Relaxed structures from a DFT study of the aqueous cleavage of the B-N bond of B(OH)2-NHSiH3 (a cluster model of SiBN) by F⁻; 3 further explicit waters

They can include metastable forms and fragments. Learned potentials proposed many of the starting structures.

The reactants' complex (1 B, 1 F, 12 H, 1 N, 5 O and 1 Si atoms, charge -1, singlet), relaxed in B3LYP-D4 in a continuum of water:
21
pbc="F F F"
O 0.645 0.4 0.03
B 0.167 0.48 1.321
O -1.02 1.078 1.672
N 0.978 -0.108 2.353
Si 2.519 -0.864 2.134
F -0.637 1.413 -1.945
O -2.521 2.102 -0.361
O -1.1 -0.772 -3.254
O 0.479 -2.112 -1.35
H 0.113 0.838 -0.699
H -1.561 1.441 0.926
H 0.61 -0.055 3.301
H 3.52 0.065 1.546
H 2.441 -2.049 1.241
H 2.995 -1.301 3.469
H -3.296 1.546 -0.536
H -1.851 1.853 -1.064
H -2.045 -0.967 -3.17
H -0.968 0.096 -2.775
H 0.632 -1.331 -0.78
H -0.1 -1.753 -2.059

The products' complex (1 B, 1 F, 12 H, 1 N, 5 O and 1 Si atoms, charge -1, singlet), relaxed in B3LYP-D4 in a continuum of water:
21
pbc="F F F"
O -1.849 -0.278 0.819
B -1.177 -1.571 0.832
O -0.087 -1.576 1.813
N -0.065 1.986 -0.033
Si 0.096 2.206 -1.745
F -2.143 -2.608 1.215
O 2.011 -1.405 -1.045
O 1.859 0.311 1.222
O -0.656 -1.882 -0.499
H -2.257 -0.09 1.675
H -0.156 2.833 0.531
H -0.77 1.298 0.27
H 0.185 0.865 -2.368
H -1.029 2.94 -2.392
H 1.339 2.973 -2.015
H 1.053 -1.612 -0.938
H 2.164 -0.771 -0.312
H 0.328 -2.448 1.865
H -1.337 -1.788 -1.179
H 1.2 -0.365 1.515
H 1.291 0.985 0.77

An intermediate (1 B, 1 F, 12 H, 1 N, 5 O and 1 Si atoms, charge -1, singlet), relaxed in B3LYP-D4 in a continuum of water:
21
pbc="F F F"
O 1.329 -0.937 -0.984
B 0.13 -1.345 -0.227
O -1.135 -1.116 -0.942
N 0.074 -0.588 1.095
Si -1.331 -0.652 2.097
F 0.253 -2.798 -0.017
O 0.336 2.173 0.441
O 2.29 1.536 -1.467
O -1.728 1.54 -1.399
H 0.943 -0.697 1.621
H -1.194 -1.675 -1.73
H 0.247 1.218 0.709
H -2.409 0.216 1.558
H -1.917 -2.014 2.263
H -0.966 -0.153 3.45
H 1.079 2.146 -0.2
H 3.2 1.546 -1.136
H 1.965 0.609 -1.303
H -1.067 1.93 -0.787
H -1.564 0.572 -1.293
H 1.464 -1.513 -1.749

An intermediate (1 B, 1 F, 12 H, 1 N, 5 O and 1 Si atoms, charge -1, singlet), relaxed in B3LYP-D4 in a continuum of water:
21
pbc="F F F"
O -1.819 -0.375 0.594
B -1.525 0.237 -0.676
O -1.257 -0.632 -1.79
N -0.262 1.263 -0.475
Si -0.377 2.386 0.918
F -2.64 1.063 -1.037
O 0.409 -1.548 1.821
O 1.086 -2.189 -1.653
O 1.832 -0.377 0.014
H -1.06 -0.855 0.992
H 1.052 -1.109 1.161
H 0.625 0.672 -0.34
H 0.639 3.447 0.725
H -1.727 2.981 0.965
H -0.081 1.619 2.142
H 1.48 -1.51 -0.999
H 0.489 -2.499 1.66
H -0.125 1.773 -1.356
H 0.986 -3.005 -1.143
H -0.48 -1.219 -1.673
H 2.755 -0.124 0.15

An intermediate (1 B, 1 F, 12 H, 1 N, 5 O and 1 Si atoms, charge -1, singlet), relaxed in B3LYP-D4 in a continuum of water:
21
pbc="F F F"
O 1.522 -1.615 0.257
B 1.132 -0.219 0.109
O -0.051 0.19 0.698
N 1.036 0.062 -1.568
Si -0.497 -0.536 -2.294
F 2.296 0.584 0.453
O 0.215 0.61 3.274
O -0.838 2.601 0.129
O -1.874 -1.608 1.179
H 0.758 -2.145 0.521
H 1.128 1.076 -1.712
H 1.86 -0.354 -2.019
H -0.309 -0.608 -3.761
H -0.764 -1.878 -1.746
H -1.562 0.428 -1.964
H 0.776 1.393 3.363
H 0.142 0.457 2.275
H -0.534 1.651 0.332
H -1.399 2.518 -0.655
H -1.875 -1.699 2.143
H -1.162 -0.909 0.988

A reactant or product on its own (1 B, 6 H, 1 N, 2 O and 1 Si atoms, singlet), relaxed in B3LYP-D4 in a continuum of water:
11
pbc="F F F"
O 1.033 0.781 1.234
B 0.851 0.664 -0.129
O 1.711 1.351 -0.96
N -0.219 -0.163 -0.589
Si -1.334 -1.045 0.408
H 1.776 1.355 1.473
H 1.533 1.232 -1.905
H -0.339 -0.24 -1.598
H -2.102 -0.143 1.303
H -0.638 -2.041 1.262
H -2.271 -1.749 -0.499

A reactant or product on its own (5 H, 1 N and 1 Si atoms, singlet), relaxed in B3LYP-D4 in a continuum of water:
7
pbc="F F F"
N -0.446 -0.321 -0.923
Si 0.387 0.194 0.498
H -0.854 -1.256 -0.936
H -1.079 0.334 -1.383
H 1.39 -0.844 0.846
H 1.064 1.48 0.193
H -0.462 0.414 1.705
